Relaxed crystal structures

Ti6TaRe2 (C2/m), relaxed in r2SCAN:
{"group": "C2/m", "cell": {"a": 10.228, "b": 3.159, "c": 9.631, "beta": 107.9}, "sites": [["Ti", "4i", 0.0125, 0, 0.3329], ["Ti", "4i", 0.3171, 0, 0.424], ["Ti", "4i", 0.3196, 0, 0.121], ["Ta", "2a", 0, 0, 0], ["Re", "4i", 0.3403, 0, 0.7822]]}

Ti6TaRe2 (I4/mmm), relaxed in r2SCAN:
{"group": "I4/mmm", "cell": {"a": 3.118, "c": 30.588}, "sites": [["Ta", "2a", 0, 0, 0], ["Ti", "4e", 0, 0, 0.4387], ["Re", "4e", 0, 0, 0.1105], ["Ti", "4e", 0, 0, 0.3415], ["Ti", "4e", 0, 0, 0.2211]]}

Ti5Zn2Al (I4/mmm), relaxed in r2SCAN:
{"group": "I4/mmm", "cell": {"a": 4.001, "c": 16.059}, "sites": [["Ti", "2a", 0, 0, 0], ["Ti", "8g", 0, 0.5, 0.1286], ["Zn", "4e", 0, 0, 0.2501], ["Al", "2b", 0, 0, 0.5]]}

Ti5Zn2Al (P4/mmm), relaxed in r2SCAN:
{"group": "P4/mmm", "cell": {"a": 2.788, "c": 16.63}, "sites": [["Al", "1a", 0, 0, 0], ["Ti", "2h", 0.5, 0.5, 0.1285], ["Ti", "2g", 0, 0, 0.2618], ["Zn", "2h", 0.5, 0.5, 0.3821], ["Ti", "1b", 0, 0, 0.5]]}
